Relaxed structures: I4/mcm Zr2Ni(101) on Pm-3m K3OI(100)

4 cells of Zr2Ni(101) on 4 of K3OI(100), with [1-1-1] along [010]; the film is strained by +3.2% and +0.0% in the plane and −1.8% along its normal. The learned potential PET-MAD placed the film on the substrate, for up to three pairs of terminations. DFT then relaxed up to 6 Å on each side of the interface, with the rest of the substrate held and the rest of the film rigid, and the same atoms of each slab alone.

The interface (16 I, 48 K, 24 Ni, 16 O and 48 Zr atoms), relaxed in r2SCAN+rVV10:
152
Lattice="5.2581 0 0 0 21.0325 0 0 0 44.8" pbc="T T F"
K 2.632 2.629 6.6
K 2.632 7.887 6.6
K 2.632 13.145 6.6
K 2.632 18.404 6.6
I 5.254 0.002 6.69
I 5.254 5.26 6.69
I 5.254 10.518 6.69
I 5.254 15.776 6.69
O 2.634 2.631 9.126
O 2.634 7.889 9.126
O 2.634 13.147 9.126
O 2.634 18.405 9.126
K 2.624 0.001 9.189
K 0.012 2.636 9.185
K 2.624 5.259 9.189
K 0.012 7.894 9.185
K 2.624 10.517 9.189
K 0.012 13.152 9.185
K 2.624 15.775 9.189
K 0.012 18.41 9.185
I 0 0 11.782
K 2.629 2.629 11.782
I 0 5.258 11.782
K 2.629 7.887 11.782
I 0 10.516 11.782
K 2.629 13.145 11.782
I 0 15.774 11.782
K 2.629 18.404 11.782
K 2.629 0 14.411
K 0 2.629 14.411
O 2.629 2.629 14.411
K 2.629 5.258 14.411
K 0 7.887 14.411
O 2.629 7.887 14.411
K 2.629 10.516 14.411
K 0 13.145 14.411
O 2.629 13.145 14.411
K 2.629 15.774 14.411
K 0 18.404 14.411
O 2.629 18.404 14.411
I 0 0 17.04
K 2.629 2.629 17.04
I 0 5.258 17.04
K 2.629 7.887 17.04
I 0 10.516 17.04
K 2.629 13.145 17.04
I 0 15.774 17.04
K 2.629 18.404 17.04
K 2.629 0 19.669
K 0 2.629 19.669
O 2.629 2.629 19.669
K 2.629 5.258 19.669
K 0 7.887 19.669
O 2.629 7.887 19.669
K 2.629 10.516 19.669
K 0 13.145 19.669
O 2.629 13.145 19.669
K 2.629 15.774 19.669
K 0 18.404 19.669
O 2.629 18.404 19.669
K 2.373 2.689 22.142
I 0.001 5.28 22.11
K 2.836 7.859 22.112
K 2.793 13.085 22.236
I 0.151 10.513 22.277
K 2.497 18.441 22.252
I 5.096 21.016 22.257
I 0.009 15.747 22.385
K 4.803 18.258 25.046
K 0.571 13.034 25.051
K 3.647 2.254 25.163
K 1.779 7.755 25.223
K 2.474 15.691 25.342
K 3.659 10.416 25.448
K 1.268 20.931 25.476
K 4.893 5.168 25.561
O 3.218 13.085 25.573
O 2.163 18.323 25.56
O 0.938 2.513 25.663
O 4.426 7.814 25.732
Zr 3.352 13.198 27.536
Zr 2.25 18.414 27.528
Zr 1.023 2.67 27.595
Zr 4.617 7.944 27.663
Ni 0.806 13.821 28.121
Ni 4.901 19.064 28.121
Ni 3.603 3.268 28.184
Ni 2.061 8.571 28.214
Zr 0.834 11.084 28.517
Zr 4.892 16.329 28.489
Zr 3.673 0.533 28.553
Zr 2.192 5.803 28.59
Zr 2.296 15.615 29.642
Zr 4.889 5.083 29.673
Zr 3.512 10.383 29.689
Zr 1.07 20.841 29.651
Ni 4.994 2.23 30.032
Ni 2.241 12.769 30.008
Ni 1.024 18.01 29.994
Ni 3.53 7.505 30.078
Zr 2.298 2.968 30.405
Zr 0.882 8.247 30.419
Zr 4.853 13.511 30.358
Zr 3.618 18.745 30.364
Zr 3.594 0.468 31.703
Zr 2.219 5.724 31.717
Zr 0.887 11.022 31.705
Zr 4.882 16.264 31.689
Ni 0.96 1.181 32.024
Ni 4.859 6.453 32.031
Ni 3.539 11.741 32.022
Ni 2.261 16.976 32.013
Zr 4.855 3.627 32.375
Zr 3.52 8.921 32.385
Zr 2.225 14.175 32.353
Zr 0.932 19.409 32.357
Zr 2.26 3.005 33.679
Zr 0.946 8.263 33.679
Zr 4.89 13.521 33.679
Zr 3.575 18.779 33.679
Ni 2.249 0.198 34.014
Ni 0.934 5.457 34.014
Ni 4.878 10.715 34.014
Ni 3.563 15.973 34.014
Zr 4.899 0.937 34.384
Zr 3.584 6.195 34.384
Zr 2.27 11.453 34.384
Zr 0.955 16.711 34.384
Zr 4.855 3.68 35.681
Zr 3.541 8.938 35.681
Zr 2.226 14.196 35.681
Zr 0.912 19.454 35.681
Ni 2.197 4.459 36.034
Ni 0.882 9.717 36.034
Ni 4.826 14.975 36.034
Ni 3.511 20.233 36.034
Zr 2.218 1.609 36.381
Zr 0.904 6.867 36.381
Zr 4.847 12.125 36.381
Zr 3.533 17.383 36.381
Zr 4.918 0.913 37.628
Zr 3.603 6.171 37.628
Zr 2.288 11.429 37.628
Zr 0.974 16.687 37.628
Ni 3.66 3.437 37.913
Ni 2.345 8.695 37.913
Ni 1.031 13.953 37.913
Ni 4.974 19.212 37.913
Zr 1.092 4.085 38.219
Zr 5.035 9.343 38.219
Zr 3.721 14.601 38.219
Zr 2.406 19.86 38.219

The strained slab of I4/mcm Zr2Ni(101) alone (24 Ni and 48 Zr atoms), relaxed in r2SCAN+rVV10:
72
Lattice="5.2581 0 0 0 21.0325 0 0 0 24" pbc="T T F"
Zr 0.702 2.666 6.749
Zr 3.333 13.184 6.748
Zr 2.016 18.436 6.75
Zr 4.646 7.917 6.75
Ni 3.426 3.255 7.116
Ni 2.115 8.515 7.118
Ni 0.798 13.772 7.114
Ni 4.743 19.032 7.118
Zr 3.49 0.519 7.416
Zr 2.174 5.777 7.417
Zr 0.861 11.036 7.416
Zr 4.803 16.294 7.417
Zr 4.879 5.058 8.682
Zr 3.565 10.316 8.682
Zr 2.25 15.574 8.681
Zr 0.936 20.833 8.682
Ni 4.893 2.196 8.97
Ni 3.578 7.453 8.97
Ni 2.264 12.712 8.966
Ni 0.948 17.97 8.969
Zr 2.234 2.953 9.34
Zr 0.918 8.213 9.339
Zr 4.863 13.469 9.339
Zr 3.546 18.729 9.339
Zr 3.532 0.451 10.662
Zr 2.218 5.71 10.661
Zr 0.903 10.969 10.662
Zr 4.846 16.227 10.661
Ni 0.909 1.191 11.017
Ni 4.853 6.448 11.016
Ni 3.538 11.708 11.016
Ni 2.223 16.966 11.016
Zr 4.83 3.627 11.351
Zr 3.516 8.885 11.351
Zr 2.202 14.143 11.35
Zr 0.887 19.401 11.351
Zr 2.231 2.987 12.659
Zr 0.917 8.245 12.659
Zr 4.86 13.503 12.659
Zr 3.546 18.761 12.659
Ni 2.22 0.181 12.995
Ni 0.905 5.439 12.995
Ni 4.849 10.697 12.995
Ni 3.534 15.955 12.995
Zr 4.87 0.919 13.364
Zr 3.555 6.178 13.364
Zr 2.24 11.436 13.364
Zr 0.926 16.694 13.364
Zr 4.826 3.663 14.662
Zr 3.511 8.921 14.662
Zr 2.197 14.179 14.662
Zr 0.882 19.437 14.662
Ni 2.167 4.441 15.014
Ni 0.853 9.7 15.014
Ni 4.796 14.958 15.014
Ni 3.482 20.216 15.014
Zr 2.189 1.591 15.362
Zr 0.874 6.849 15.362
Zr 4.818 12.107 15.362
Zr 3.503 17.365 15.362
Zr 4.888 0.895 16.608
Zr 3.574 6.154 16.608
Zr 2.259 11.412 16.608
Zr 0.945 16.67 16.608
Ni 3.631 3.42 16.893
Ni 2.316 8.678 16.893
Ni 1.002 13.936 16.893
Ni 4.945 19.194 16.893
Zr 1.063 4.068 17.199
Zr 5.006 9.326 17.199
Zr 3.692 14.584 17.199
Zr 2.377 19.842 17.199
